Relaxed structures: P21/m Ta2Se3(10-1) on Fm-3m SrO(100)

3 cells of Ta2Se3(10-1) on 8 of SrO(100), with [010] along [001]; the film is strained by +3.9% and +0.5% in the plane and −1.5% along its normal. The learned potential PET-MAD placed the film on the substrate, for up to three pairs of terminations. DFT then relaxed up to 6 Å on each side of the interface, with the rest of the substrate held and the rest of the film rigid, and the same atoms of each slab alone.

The interface (56 O, 36 Se, 56 Sr and 24 Ta atoms), relaxed in r2SCAN+rVV10:
172
Lattice="7.2816 7.2816 0 -7.2816 7.2816 0 0 0 40.96" pbc="T T F"
Sr 0 0 6.554
Sr -3.641 3.641 6.554
Sr 0 3.641 6.554
Sr 3.64 3.641 6.554
O -1.822 5.457 6.625
O 1.819 5.457 6.625
Sr -3.641 7.282 6.554
Sr 0 7.282 6.554
Sr 3.64 7.282 6.554
O -5.462 9.098 6.625
O -1.821 9.098 6.625
O 1.819 9.098 6.625
O 5.46 9.098 6.625
Sr 0 10.922 6.554
O -1.821 12.738 6.625
O 1.819 12.738 6.625
O -0.001 0.001 9.105
Sr -1.82 1.822 9.104
Sr 1.821 1.822 9.104
O -3.642 3.642 9.105
O -0.001 3.642 9.105
O 3.639 3.642 9.105
Sr -5.461 5.463 9.104
Sr -1.82 5.463 9.104
Sr 1.821 5.463 9.104
Sr 5.462 5.463 9.104
O -3.642 7.283 9.105
O -0.001 7.283 9.105
O 3.639 7.283 9.105
Sr -1.82 9.104 9.104
Sr 1.821 9.104 9.104
O -0.001 10.924 9.105
Sr 0 0 11.686
O -1.82 1.82 11.686
O 1.82 1.82 11.686
Sr -3.641 3.641 11.686
Sr 0 3.641 11.686
Sr 3.641 3.641 11.686
O -5.461 5.461 11.686
O -1.82 5.461 11.686
O 1.82 5.461 11.686
O 5.461 5.461 11.686
Sr -3.641 7.282 11.686
Sr 0 7.282 11.686
Sr 3.641 7.282 11.686
O -1.82 9.102 11.686
O 1.82 9.102 11.686
Sr 0 10.922 11.686
O 0 0 14.26
Sr -1.82 1.82 14.26
Sr 1.82 1.82 14.26
O -3.641 3.641 14.26
O 0 3.641 14.26
O 3.641 3.641 14.26
Sr -5.461 5.461 14.26
Sr -1.82 5.461 14.26
Sr 1.82 5.461 14.26
Sr 5.461 5.461 14.26
O -3.641 7.282 14.26
O 0 7.282 14.26
O 3.641 7.282 14.26
Sr -1.82 9.102 14.26
Sr 1.82 9.102 14.26
O 0 10.922 14.26
Sr 0 0 16.834
O -1.82 1.82 16.834
O 1.82 1.82 16.834
Sr -3.641 3.641 16.834
Sr 0 3.641 16.834
Sr 3.641 3.641 16.834
O -5.461 5.461 16.834
O -1.82 5.461 16.834
O 1.82 5.461 16.834
O 5.461 5.461 16.834
Sr -3.641 7.282 16.834
Sr 0 7.282 16.834
Sr 3.641 7.282 16.834
O -1.82 9.102 16.834
O 1.82 9.102 16.834
Sr 0 10.922 16.834
O 0 0.005 19.424
Sr 1.818 1.821 19.396
O -3.632 3.632 19.443
O -0.003 3.641 19.446
O 3.636 3.643 19.409
Sr -1.825 5.465 19.41
Sr 1.818 5.468 19.417
O -3.646 7.285 19.422
O 0.007 7.274 19.44
O 3.642 7.284 19.436
Sr -1.811 9.098 19.399
Sr 1.818 9.104 19.412
Sr 5.458 9.102 19.422
O 0.001 10.923 19.434
Sr -1.816 12.741 19.399
Sr 1.824 12.733 19.403
O 1.804 1.849 21.877
O -1.81 5.445 21.869
O -5.457 5.458 21.858
O 1.847 5.458 21.935
O 5.452 5.461 21.862
O -1.817 9.095 21.85
O 1.822 9.102 21.875
Sr -3.634 10.907 21.929
Sr -3.646 3.649 22.004
Sr -0.009 3.651 21.967
Sr -7.259 7.271 21.954
Sr -3.655 7.296 21.957
Sr -0.012 7.288 22.005
Sr 3.632 7.292 21.968
O 5.476 9.066 21.955
Sr 0.009 10.908 21.99
Se -2.646 6.622 24.939
Se -1.377 12.624 24.958
Se -6.191 7.677 25.113
Se -0.235 8.933 25.057
Se -3.729 10.143 25.103
Se 2.31 11.443 25.137
Se -1.547 3.142 25.418
Se 0.821 5.504 25.419
Se 3.224 7.998 25.401
Ta 0.998 2.965 25.898
Ta 3.344 5.44 25.873
Ta 5.787 7.894 25.868
Ta -1.444 10.572 26.589
Ta 0.641 12.675 26.606
Ta -3.929 7.918 26.704
Ta -3.037 4.988 26.848
Ta -1.003 7.038 26.849
Ta 1.448 9.699 26.759
Ta -0.919 2.472 27.903
Ta 1.489 4.876 27.904
Ta 3.89 7.35 27.877
Se 4.058 4.794 28.219
Se 6.445 7.186 28.214
Se 1.647 2.311 28.252
Se -4.752 6.174 28.315
Se -2.212 8.717 28.338
Se 1.246 7.538 28.54
Se 3.714 9.993 28.536
Se 0.177 11.042 28.465
Se -1.14 5.108 28.648
Se -0.845 2.379 30.905
Se 1.583 4.806 30.905
Se 4.01 7.233 30.905
Se -4.618 8.576 30.992
Se -2.191 11.004 30.992
Se 0.237 13.431 30.992
Se -3.68 5.216 31.19
Se -1.253 7.643 31.19
Se 1.175 10.07 31.19
Ta -1.093 5.056 31.498
Ta 1.334 7.484 31.498
Ta 3.762 9.911 31.498
Ta 1.288 2.674 32.616
Ta 3.715 5.101 32.616
Ta 6.142 7.528 32.616
Ta -5.392 6.92 32.763
Ta -2.965 9.348 32.763
Ta -0.537 11.775 32.763
Ta -3.015 4.556 33.511
Ta -0.588 6.983 33.511
Ta 1.84 9.41 33.511
Se -0.487 4.452 34.007
Se 1.94 6.879 34.007
Se 4.367 9.307 34.007
Se -3.169 7.131 34.278
Se -0.742 9.558 34.278
Se 1.685 11.985 34.278
Se 0.517 1.021 34.419
Se 2.945 3.448 34.419
Se 5.372 5.875 34.419

The strained slab of P21/m Ta2Se3(10-1) alone (36 Se and 24 Ta atoms), relaxed in r2SCAN+rVV10:
60
Lattice="7.2816 7.2816 0 -7.2816 7.2816 0 0 0 23.04" pbc="T T F"
Se -0.282 9.093 6.744
Se -6.264 7.821 6.77
Se -2.568 6.686 6.862
Se -3.808 10.191 6.886
Se -1.34 12.649 6.928
Se 2.202 11.391 6.971
Se -1.627 3.201 7.271
Se 0.856 5.601 7.272
Se 3.228 7.979 7.281
Ta 0.922 3.07 7.731
Ta 3.395 5.438 7.746
Ta 5.765 7.925 7.736
Ta -4.21 7.889 8.4
Ta 0.977 13.086 8.416
Ta -1.581 10.359 8.503
Ta -3.32 5.005 8.557
Ta -0.682 7.434 8.668
Ta 1.367 9.465 8.666
Ta -0.987 2.539 9.744
Ta 1.481 4.933 9.75
Ta 3.9 7.356 9.758
Se 1.576 2.367 10.067
Se 4.047 4.782 10.093
Se 6.471 7.261 10.066
Se 0.173 11.189 10.11
Se -2.355 8.652 10.155
Se -4.668 6.256 10.273
Se -1.184 5.189 10.371
Se 3.648 9.999 10.374
Se 1.247 7.574 10.473
Se -0.882 2.427 12.735
Se 1.545 4.854 12.735
Se 3.972 7.281 12.735
Se -4.655 8.624 12.822
Se -2.228 11.051 12.822
Se 0.199 13.478 12.822
Se -3.717 5.263 13.02
Se -1.29 7.691 13.02
Se 1.137 10.118 13.02
Ta -1.13 5.104 13.327
Ta 1.297 7.531 13.327
Ta 3.724 9.959 13.327
Ta 1.251 2.721 14.446
Ta 3.678 5.149 14.446
Ta 6.105 7.576 14.446
Ta -5.429 6.968 14.593
Ta -3.002 9.395 14.593
Ta -0.575 11.822 14.593
Ta -3.052 4.603 15.341
Ta -0.625 7.03 15.341
Ta 1.802 9.458 15.341
Se -0.525 4.5 15.837
Se 1.903 6.927 15.837
Se 4.33 9.354 15.837
Se -3.207 7.178 16.107
Se -0.78 9.605 16.107
Se 1.648 12.033 16.107
Se 0.48 1.068 16.249
Se 2.907 3.496 16.249
Se 5.334 5.923 16.249
